Relaxed structures from a DFT study of interstitial H in amorphous InGaZnO4 of low density (5.53 g/cm³)

They can include metastable forms and reference structures, such as a clean host or a free molecule. Learned potentials proposed many of the starting structures, and made any amorphous part.

A periodic cell (Ga24HIn24O96Zn24, charge -1), relaxed in r2SCAN:
169
Lattice="13.0894 0 0 0 13.0894 0 0 0 13.0894" pbc="T T T"
In 1.111 0.269 0.064
O 7.669 2.293 0.116
Ga 9.451 2.498 0.097
Ga 4.017 0.852 0.167
Zn 3.628 4.169 0.174
O 9.777 6.943 0.233
O 8.016 9.549 0.165
O 9.711 4.343 0.283
In 9.748 10.795 0.33
O 11.619 12.017 0.318
In 13.014 10.308 0.508
O 1.804 3.614 0.727
O 4.659 2.486 0.751
Zn 11.492 7.604 0.792
O 4.278 10.498 0.847
O 13.015 6.213 0.927
O 5.357 8.017 1.014
Zn 5.795 11.713 1.063
Ga 6.424 2.137 1.349
O 1.498 8.932 1.293
Zn 2.591 11.041 1.446
O 2.931 0.082 1.467
O 10.39 1.848 1.533
O 11.246 9.485 1.485
O 0.126 1.156 1.63
Zn 7.258 8.62 1.605
O 4.198 5.28 1.888
In 9.298 5.717 1.951
Ga 5.572 6.485 2.044
O 9.283 12.059 1.967
O 6.167 0.396 2.062
Ga 1.052 2.662 2.124
O 7.419 6.657 2.102
O 0.805 11.475 2.054
In 11.231 0.019 2.18
O 6.557 10.47 2.4
Zn 4.719 9.345 2.453
O 12.72 3.715 2.707
Zn 4.13 3.499 2.844
Ga 11.04 2.898 2.903
O 6.134 3.216 2.851
O 10.971 6.894 2.901
In 12.891 5.775 2.963
Ga 8.081 11.294 3.083
Zn 1.645 8.666 3.2
Zn 2.713 0.455 3.401
O 2.432 2.417 3.363
O 9.884 4.236 3.352
O 3.114 9.937 3.354
In 11.123 9.676 3.542
O 1.521 6.781 3.631
O 4.875 7.437 3.622
O 8.997 9.79 3.598
O 11.646 11.701 3.737
Ga 5.895 0.2 3.828
Zn 3.317 6.191 3.813
Ga 0.366 11.433 3.799
O 11.319 1.384 3.944
O 0.275 9.626 4.406
O 4.272 12.736 4.36
O 7.386 12.339 4.492
Ga 6.636 3.233 4.591
O 3.764 4.406 4.595
O 1.642 12.356 4.691
Ga 10.907 6.787 4.82
O 8.295 2.529 5.002
O 12.423 5.815 5.041
O 7.436 7.745 4.987
In 3.5 10.888 5.134
O 5.903 1.584 5.167
Ga 5.658 8.12 5.179
Ga 8.773 8.934 5.219
O 10.627 8.557 5.278
Zn 2.382 3.239 5.405
O 9.391 6.05 5.445
O 5.367 9.913 5.414
O 6.373 4.757 5.507
In 9.537 4.049 5.573
Ga 11.358 1.294 5.773
Zn 1.171 6.323 5.776
In 7.987 0.739 5.979
O 3.098 6.61 6.015
Ga 4.579 5.301 6.087
O 11.211 3.117 6.151
Zn 6.729 10.973 6.228
O 2.652 1.603 6.321
Ga 0.722 9.584 6.295
O 9.924 0.344 6.471
In 4.508 0.821 6.585
O 1.29 4.395 6.588
In 7.554 6.221 6.558
O 2.54 9.643 6.554
O 8.306 10.019 6.578
O 5.512 6.95 6.655
In 1.386 12.993 6.734
O 0.338 7.872 6.795
O 12.795 1.065 6.851
O 13.054 11.116 7.014
O 3.444 12.13 6.955
O 6.471 12.729 7.062
In 12.526 4.045 7.416
O 4.195 4.284 7.516
O 8.614 4.488 7.578
Zn 3.784 7.568 7.608
O 11.501 5.847 7.913
O 8.444 7.317 8.066
Ga 12.23 7.521 8.081
Zn 8.909 9.191 8.245
Zn 2.442 4.553 8.345
Zn 9.605 0.204 8.41
O 4.76 9.119 8.446
In 3.398 10.664 8.403
O 8.061 1.417 8.525
O 11.044 8.901 8.515
In 11.539 11.063 8.474
O 4.999 1.374 8.653
O 9.407 11.241 8.716
Ga 6.549 0.379 8.815
O 1.395 0.126 8.914
Zn 12.787 1.138 8.931
In 9.655 5.887 8.892
H 0.818 4.747 8.989
O 12.018 2.883 9.102
Zn 8.095 3.336 9.099
Zn 4.881 3.415 9.093
O 2.867 6.633 9.173
O 11.256 13.086 9.293
O 1.753 10.024 9.417
O 3.027 3.173 9.678
O -0.001 7.44 9.765
Zn 1.83 8.209 9.836
In 3.004 1.152 9.886
O 6.487 4.067 9.879
Ga 5.814 8.765 9.909
O 7.646 9.137 10.026
O 3.661 12.142 10.014
O 6.636 12.148 10.047
O 9.586 4.259 10.339
Zn 0.368 5.553 10.323
O 5.396 7.045 10.409
O 12.26 10.785 10.428
In 8.43 11.06 10.547
In 1.092 11.672 10.517
Ga 11.201 3.298 10.678
O 10.164 6.927 10.694
In 11.584 8.727 10.69
Ga 3.534 6.396 10.942
Ga 6.221 5.472 11.027
Ga 5.104 11.762 11.085
O 5.274 9.947 11.243
O 0.094 0.408 11.304
O 12.207 4.593 11.515
O 9.939 9.679 11.517
In 11.177 12.975 11.467
O 10.505 1.952 11.724
O 1.758 5.76 11.746
O 2.968 8.067 11.688
O 7.765 6.111 11.755
In 8.542 8.105 11.812
O 4.551 5.114 11.853
Ga 9.603 5.51 11.936
O 9.247 12.307 11.928
O 2.749 1.072 11.967
O 12.676 8.515 12.444
O 1.476 11.335 12.551
O 5.324 12.792 12.583
Zn 4.349 9.023 12.69
Zn 0.44 4.577 12.905
In 1.36 7.456 12.977

A periodic cell (Ga24HIn24O96Zn24, charge -1), relaxed in HSE06:
169
Lattice="13.0894 0 0 0 13.0894 0 0 0 13.0894" pbc="T T T"
In 1.11 0.263 0.057
Ga 4.009 0.846 0.147
O 7.676 2.277 0.147
Ga 9.449 2.5 0.097
Zn 3.658 4.169 0.18
O 9.775 6.929 0.22
O 8.05 9.523 0.167
O 9.687 4.342 0.266
In 9.745 10.795 0.32
O 11.601 12.013 0.319
In 12.994 10.313 0.525
O 4.669 2.471 0.716
O 1.819 3.613 0.725
Zn 11.477 7.601 0.813
O 13.035 6.228 0.938
O 4.268 10.501 0.855
O 5.355 8.021 1.038
Zn 5.776 11.721 1.063
O 1.474 8.947 1.298
Ga 6.409 2.123 1.351
Zn 2.571 11.032 1.427
O 2.925 0.083 1.451
O 10.41 1.853 1.518
O 11.241 9.489 1.511
O 0.136 1.16 1.611
Zn 7.253 8.608 1.589
O 4.225 5.267 1.885
In 9.287 5.693 1.931
O 9.288 12.052 1.957
O 6.156 0.389 2.067
Ga 1.056 2.664 2.109
Ga 5.572 6.486 2.06
O 7.419 6.635 2.094
O 0.795 11.479 2.058
In 11.226 0.026 2.168
O 6.563 10.468 2.385
Zn 4.715 9.358 2.457
O 12.724 3.72 2.692
Ga 11.047 2.903 2.893
O 6.108 3.175 2.871
Zn 4.12 3.523 2.87
O 10.958 6.828 2.864
In 12.906 5.772 2.959
Ga 8.07 11.306 3.066
Zn 1.623 8.681 3.203
O 9.86 4.21 3.341
Zn 2.71 0.452 3.388
O 2.422 2.418 3.361
O 3.112 9.928 3.37
O 1.52 6.79 3.633
O 4.886 7.425 3.639
In 11.103 9.733 3.552
O 8.993 9.829 3.623
O 11.651 11.733 3.731
Ga 5.881 0.198 3.831
Ga 0.367 11.449 3.801
O 11.319 1.395 3.936
Zn 3.314 6.224 3.874
O 4.263 12.721 4.343
O 0.257 9.652 4.41
O 7.383 12.349 4.473
Ga 6.619 3.218 4.605
O 3.747 4.414 4.618
O 1.633 12.369 4.699
Ga 10.889 6.77 4.772
O 8.274 2.526 5.027
O 12.42 5.834 5.017
O 7.442 7.736 4.993
In 3.504 10.887 5.134
O 5.889 1.567 5.175
Ga 5.667 8.114 5.19
O 10.616 8.54 5.221
Ga 8.77 8.932 5.212
Zn 2.36 3.226 5.403
O 9.397 6.024 5.442
O 5.366 9.904 5.423
O 6.364 4.74 5.522
In 9.535 4.03 5.566
Ga 11.368 1.299 5.762
Zn 1.162 6.333 5.792
In 7.999 0.714 5.949
O 3.103 6.615 6.033
Ga 4.578 5.295 6.103
O 11.21 3.118 6.154
O 2.666 1.601 6.333
Ga 0.705 9.601 6.293
Zn 6.727 10.955 6.253
O 9.926 0.361 6.458
In 7.562 6.204 6.548
In 4.515 0.819 6.599
O 1.265 4.384 6.589
O 2.514 9.693 6.552
O 8.301 9.99 6.585
O 5.525 6.939 6.656
In 1.398 12.999 6.736
O 12.801 1.053 6.837
O 0.329 7.89 6.798
O 3.459 12.136 6.95
O 13.03 11.115 7.027
O 6.51 12.728 7.059
In 12.511 4.048 7.423
O 4.198 4.319 7.554
O 8.626 4.485 7.574
Zn 3.823 7.529 7.657
O 11.513 5.847 7.933
O 8.438 7.287 8.062
Ga 12.233 7.525 8.087
Zn 8.911 9.161 8.244
Zn 2.431 4.495 8.345
Zn 9.62 0.211 8.397
In 3.402 10.674 8.395
O 11.034 8.889 8.515
O 4.767 9.138 8.451
In 11.527 11.051 8.475
O 5.032 1.372 8.632
O 8.083 1.42 8.555
O 9.417 11.245 8.699
Ga 6.578 0.382 8.808
O 1.394 0.109 8.919
Zn 12.775 1.124 8.911
In 9.662 5.883 8.883
H 0.817 4.755 8.986
O 12.035 2.886 9.104
Zn 8.095 3.342 9.101
Zn 4.887 3.397 9.099
O 2.866 6.67 9.205
O 11.256 13.074 9.308
O 1.794 10.052 9.453
O 3.033 3.12 9.666
O 13.087 7.459 9.77
In 3.007 1.117 9.882
O 6.488 4.077 9.883
Zn 1.827 8.235 9.859
Ga 5.82 8.782 9.912
O 7.654 9.143 10.023
O 3.727 12.16 9.972
O 6.675 12.158 10.046
O 9.603 4.271 10.334
Zn 0.375 5.57 10.332
O 5.394 7.068 10.415
O 12.261 10.748 10.399
In 8.456 11.058 10.523
In 1.05 11.665 10.522
Ga 11.213 3.307 10.679
O 10.158 6.927 10.684
In 11.579 8.718 10.694
Ga 6.214 5.49 11.013
Ga 3.528 6.423 10.962
Ga 5.139 11.772 11.067
O 5.294 9.96 11.247
O 0.076 0.384 11.315
O 12.233 4.58 11.513
O 9.941 9.679 11.507
In 11.161 13.002 11.477
O 10.501 1.964 11.719
O 7.758 6.128 11.738
O 2.966 8.08 11.724
O 4.548 5.131 11.841
O 1.753 5.796 11.757
In 8.558 8.106 11.801
Ga 9.582 5.514 11.923
O 9.257 12.29 11.914
O 2.737 1.04 11.952
O 12.655 8.528 12.456
O 1.441 11.334 12.551
O 5.318 12.79 12.573
Zn 4.367 9.036 12.693
Zn 0.462 4.599 12.911
In 1.341 7.483 12.98

A periodic cell (Ga24HIn24O96Zn24, charge -1), relaxed in r2SCAN:
169
Lattice="13.0894 0 0 0 13.0894 0 0 0 13.0894" pbc="T T T"
In 1.118 0.293 0.088
O 7.673 2.34 0.1
Ga 9.464 2.517 0.05
O 8.006 9.586 0.114
Ga 4.021 0.879 0.187
Zn 3.486 4.245 0.161
O 9.729 6.956 0.242
O 9.735 4.364 0.256
In 9.766 10.803 0.319
O 11.633 12.007 0.317
In 13.015 10.305 0.521
O 4.617 2.544 0.767
O 1.725 3.487 0.822
Zn 11.451 7.605 0.796
O 4.253 10.467 0.783
O 5.296 7.983 0.914
O 12.914 6.191 0.958
Zn 5.761 11.706 1.04
Ga 6.41 2.179 1.321
O 1.518 8.926 1.308
Zn 2.59 11.046 1.417
O 2.915 0.086 1.465
O 10.37 1.849 1.499
Zn 7.183 8.616 1.489
O 11.243 9.469 1.517
O 0.09 1.079 1.702
O 4.118 5.278 1.885
In 9.242 5.71 1.944
O 9.282 12.038 1.942
O 6.053 0.437 1.987
Ga 5.52 6.464 1.966
O 7.362 6.658 2.03
O 0.815 11.438 2.072
In 11.211 0.009 2.175
Ga 0.966 2.599 2.235
O 6.537 10.443 2.341
Zn 4.673 9.312 2.377
Zn 4.101 3.439 2.79
O 12.626 3.676 2.778
Ga 10.922 2.88 2.922
O 6.13 3.215 2.858
In 12.805 5.74 2.986
O 10.902 6.843 2.955
Ga 8.041 11.298 3.046
Zn 1.635 8.646 3.215
O 3.112 9.906 3.341
Zn 2.682 0.426 3.401
O 2.377 2.378 3.438
O 9.747 4.209 3.363
O 4.852 7.42 3.542
O 1.455 6.742 3.6
In 11.088 9.692 3.569
Zn 3.271 6.119 3.72
O 8.981 9.862 3.672
Ga 5.847 0.246 3.771
Ga 0.363 11.416 3.808
O 11.648 11.703 3.752
O 11.2 1.355 3.938
O 7.389 12.469 4.313
O 4.25 12.715 4.308
O 0.266 9.603 4.417
Ga 6.575 3.201 4.622
O 3.789 4.356 4.564
O 1.637 12.33 4.707
Ga 10.849 6.781 4.863
O 7.478 7.724 4.981
Ga 5.698 8.119 5.047
O 8.207 2.448 5.081
O 12.364 5.761 5.104
In 3.562 10.881 5.093
O 5.795 1.578 5.152
O 10.59 8.561 5.299
Ga 8.728 9.009 5.274
O 5.402 9.887 5.381
Zn 2.464 3.2 5.451
O 6.403 4.785 5.49
In 9.395 4.009 5.597
O 9.406 6.018 5.591
Zn 1.104 6.283 5.738
Ga 11.306 1.234 5.759
In 7.975 0.561 5.926
O 3.025 6.509 5.864
Ga 4.59 5.309 6.043
O 11.082 3.055 6.14
Ga 0.736 9.571 6.284
O 2.664 1.588 6.408
O 9.912 0.261 6.487
O 2.587 9.571 6.475
In 4.521 0.767 6.619
In 7.509 6.258 6.601
O 5.41 7.022 6.568
O 1.29 4.38 6.715
O 8.245 9.992 6.691
In 1.39 12.977 6.739
O 12.789 1.072 6.79
O 0.382 7.856 6.816
Zn 6.453 10.613 6.893
O 3.438 12.073 6.94
O 13.086 11.099 7.01
Zn 3.509 7.843 7.12
O 6.478 12.664 7.102
In 12.438 4.046 7.253
O 4.262 4.21 7.429
O 8.594 4.487 7.626
O 11.585 5.827 8.007
O 8.404 7.304 8.136
Ga 12.295 7.512 8.134
Zn 2.519 4.418 8.289
Zn 8.979 9.165 8.294
O 5.355 9.777 8.32
Zn 9.613 0.201 8.433
O 11.088 8.889 8.531
In 3.48 10.655 8.452
In 11.583 11.081 8.488
O 8.093 1.404 8.63
O 5.021 1.351 8.672
H 3.361 8.138 8.689
O 9.467 11.244 8.748
Ga 6.579 0.368 8.836
O 1.391 0.145 8.906
Zn 12.812 1.192 8.868
In 9.68 5.886 8.888
O 12.225 3.009 9.085
Zn 8.105 3.319 9.128
Zn 4.92 3.38 9.054
O 11.302 0.044 9.276
O 1.77 10.082 9.37
O 2.325 5.961 9.535
O 3.056 3.138 9.666
Zn 1.938 8.199 9.712
O 6.492 4.099 9.842
O 0.08 7.471 9.803
Ga 5.868 8.81 9.822
In 3.011 1.134 9.904
O 3.654 12.158 10.039
O 7.698 9.149 10.064
O 6.666 12.162 10.101
O 5.303 7.077 10.226
O 9.659 4.271 10.345
O 12.289 10.803 10.438
Zn 0.633 5.606 10.468
In 1.125 11.691 10.527
Ga 11.306 3.352 10.645
In 8.461 11.082 10.564
O 10.201 6.934 10.702
In 11.64 8.738 10.709
Ga 6.201 5.549 10.927
Ga 3.462 6.276 11.013
Ga 5.111 11.749 11.083
O 5.185 9.914 11.165
O 0.127 0.422 11.326
O 12.425 4.584 11.436
O 9.993 9.694 11.534
In 11.216 13 11.459
O 2.88 8.006 11.585
O 10.586 2.009 11.698
O 7.753 6.157 11.668
In 8.578 8.131 11.794
O 4.633 5.145 11.883
Ga 9.56 5.53 11.917
O 9.29 12.345 11.92
O 2.752 1.099 11.986
O 1.938 5.624 12.188
O 12.682 8.494 12.484
Zn 4.268 8.994 12.601
O 1.476 11.341 12.569
O 5.298 12.793 12.574
Zn 0.395 4.525 13.037
In 1.354 7.427 13.058

A periodic cell (Ga24HIn24O96Zn24, charge -1), relaxed in HSE06:
169
Lattice="13.0894 0 0 0 13.0894 0 0 0 13.0894" pbc="T T T"
In 1.114 0.286 0.082
O 7.675 2.317 0.128
Ga 9.456 2.514 0.059
O 8.043 9.555 0.124
Ga 4.01 0.873 0.174
Zn 3.521 4.236 0.171
O 9.704 4.36 0.245
O 9.727 6.939 0.228
In 9.762 10.803 0.308
O 11.617 12.003 0.318
In 12.996 10.309 0.537
O 4.623 2.527 0.747
O 1.743 3.5 0.816
Zn 11.435 7.603 0.817
O 4.242 10.465 0.792
O 5.298 7.985 0.932
O 12.925 6.208 0.965
Zn 5.737 11.711 1.047
Ga 6.396 2.161 1.327
O 1.498 8.938 1.308
Zn 2.571 11.041 1.404
O 2.907 0.083 1.453
O 10.387 1.848 1.491
Zn 7.183 8.607 1.485
O 11.238 9.473 1.54
O 0.097 1.089 1.679
O 4.142 5.269 1.894
In 9.233 5.684 1.928
O 9.292 12.029 1.935
O 6.043 0.427 1.996
Ga 5.525 6.467 1.978
O 7.365 6.635 2.026
O 0.803 11.44 2.077
In 11.213 0.014 2.166
Ga 0.978 2.603 2.216
O 6.544 10.442 2.331
Zn 4.664 9.316 2.38
Zn 4.097 3.447 2.816
O 12.637 3.683 2.754
Ga 10.94 2.882 2.91
O 6.112 3.177 2.878
O 10.885 6.789 2.915
In 12.817 5.74 2.978
Ga 8.033 11.312 3.03
Zn 1.616 8.656 3.217
O 9.737 4.182 3.35
Zn 2.68 0.422 3.398
O 2.374 2.376 3.431
O 3.109 9.898 3.359
O 1.458 6.744 3.59
O 4.859 7.414 3.551
In 11.065 9.742 3.574
Zn 3.272 6.128 3.736
O 8.975 9.904 3.699
O 11.654 11.725 3.748
Ga 5.834 0.246 3.777
Ga 0.365 11.422 3.814
O 11.216 1.362 3.93
O 7.39 12.487 4.296
O 4.244 12.693 4.29
O 0.256 9.621 4.427
Ga 6.561 3.191 4.639
O 3.773 4.363 4.582
O 1.628 12.335 4.719
Ga 10.827 6.767 4.814
O 7.48 7.722 4.98
O 8.187 2.451 5.116
O 12.362 5.79 5.071
Ga 5.702 8.11 5.054
In 3.565 10.876 5.096
O 5.776 1.567 5.158
O 10.576 8.545 5.244
Ga 8.724 9.007 5.269
O 5.393 9.873 5.394
Zn 2.455 3.202 5.471
O 6.391 4.773 5.503
In 9.409 3.99 5.59
O 9.401 5.992 5.56
Ga 11.321 1.242 5.747
Zn 1.092 6.288 5.744
In 7.986 0.55 5.907
O 3.018 6.511 5.875
O 11.11 3.066 6.123
Ga 4.582 5.314 6.057
Ga 0.731 9.58 6.287
O 2.672 1.577 6.406
O 9.914 0.289 6.474
O 2.579 9.59 6.48
In 4.525 0.77 6.635
In 7.519 6.241 6.58
O 5.417 7.013 6.563
O 1.267 4.377 6.736
O 8.241 9.959 6.701
In 1.397 12.981 6.744
O 12.789 1.052 6.791
O 0.381 7.867 6.826
Zn 6.457 10.607 6.899
O 3.449 12.079 6.933
O 13.078 11.092 7.03
Zn 3.496 7.86 7.117
O 6.51 12.668 7.097
In 12.43 4.036 7.286
O 4.254 4.217 7.436
O 8.62 4.479 7.617
O 11.593 5.824 8.017
O 8.405 7.267 8.12
Ga 12.297 7.511 8.139
Zn 2.523 4.419 8.305
Zn 8.981 9.128 8.292
O 5.352 9.795 8.338
Zn 9.632 0.208 8.418
O 11.081 8.873 8.531
In 3.495 10.69 8.461
In 11.575 11.065 8.489
O 5.053 1.353 8.65
O 8.114 1.406 8.654
H 3.364 8.145 8.7
O 9.477 11.246 8.726
Ga 6.605 0.372 8.828
O 1.396 0.135 8.915
Zn 12.8 1.171 8.865
In 9.687 5.878 8.882
Zn 4.924 3.369 9.047
O 12.205 2.989 9.09
Zn 8.1 3.326 9.123
O 11.301 0.024 9.296
O 1.817 10.118 9.405
O 2.328 5.956 9.548
O 3.064 3.106 9.657
Zn 1.939 8.233 9.733
O 6.488 4.115 9.838
O 0.084 7.488 9.805
Ga 5.873 8.824 9.83
In 3.009 1.121 9.909
O 3.722 12.192 10.012
O 7.708 9.149 10.059
O 6.706 12.173 10.099
O 5.304 7.098 10.237
O 9.668 4.282 10.346
O 12.297 10.76 10.408
Zn 0.632 5.63 10.483
In 8.488 11.077 10.534
In 1.084 11.688 10.533
Ga 11.306 3.357 10.654
O 10.194 6.933 10.691
In 11.634 8.727 10.712
Ga 6.192 5.564 10.918
Ga 3.447 6.29 11.024
Ga 5.152 11.765 11.072
O 5.217 9.933 11.178
O 0.106 0.401 11.336
O 12.443 4.566 11.434
O 9.994 9.693 11.522
In 11.197 13.027 11.472
O 2.882 8.019 11.599
O 10.574 2.017 11.701
O 7.745 6.172 11.656
In 8.592 8.13 11.785
O 4.624 5.16 11.876
Ga 9.54 5.533 11.909
O 9.297 12.324 11.906
O 2.736 1.078 11.979
O 1.918 5.668 12.19
O 12.662 8.508 12.494
Zn 4.286 9.004 12.599
O 1.443 11.342 12.569
O 5.294 12.795 12.572
Zn 0.41 4.548 13.042
In 1.335 7.457 13.056
